Relaxed structures: Fm-3m Al(100) on P4/nmm LaCuOS(001)

2 cells of Al(100) on 1 of LaCuOS(001), with [010] along [100]; the film is strained by −0.3% and −0.3% in the plane and +0.5% along its normal. The learned potential PET-MAD placed the film on the substrate, for up to three pairs of terminations. DFT then relaxed up to 6 Å on each side of the interface, with the rest of the substrate held and the rest of the film rigid, and the same atoms of each slab alone.

The interface (Al12Cu6La6O6S6), relaxed in r2SCAN+rVV10:
36
Lattice="3.9645 0 0 0 3.9645 0 0 0 50.4" pbc="T T F"
Cu 3.958 3.955 6.992
S 0.002 1.972 7.777
La 1.985 0.001 9.529
O 0.003 0 10.768
O 1.984 1.983 10.786
La 0.002 1.982 12.047
S 1.982 0 13.64
Cu 0 0 14.988
Cu 1.982 1.982 14.988
S 0 1.982 16.335
La 1.982 0 17.954
O 0 0 19.22
O 1.982 1.982 19.22
La 0 1.982 20.486
S 1.982 0 22.104
Cu 0 0 23.452
Cu 1.982 1.982 23.452
S 0 1.982 24.8
La 1.983 0 26.419
O 0 0 27.671
O 1.983 1.983 27.701
La 0 1.983 28.954
S 1.983 0.001 30.553
Cu 1.983 1.983 31.809
Al 1.983 0.001 33.285
Al 0.001 1.983 33.401
Al 0.001 0.001 35.321
Al 1.983 1.983 35.417
Al 1.983 0.001 37.369
Al 0.001 1.983 37.418
Al 0.001 0.001 39.469
Al 1.983 1.983 39.469
Al 1.983 0 41.488
Al 0.001 1.982 41.488
Al 1.984 1.981 43.522
Al 0.002 3.963 43.522

The strained slab of Fm-3m Al(100) alone (Al12), relaxed in r2SCAN+rVV10:
12
Lattice="3.9645 0 0 0 3.9645 0 0 0 24" pbc="T T F"
Al 1.986 0.002 6.91
Al 0.004 1.984 6.91
Al 0.004 0.002 8.923
Al 1.986 1.984 8.923
Al 1.986 0.002 10.937
Al 0.003 1.984 10.937
Al 0.003 0.002 13.012
Al 1.985 1.984 13.012
Al 1.985 0.001 15.031
Al 0.003 1.983 15.031
Al 0.004 0 17.065
Al 1.986 1.982 17.065
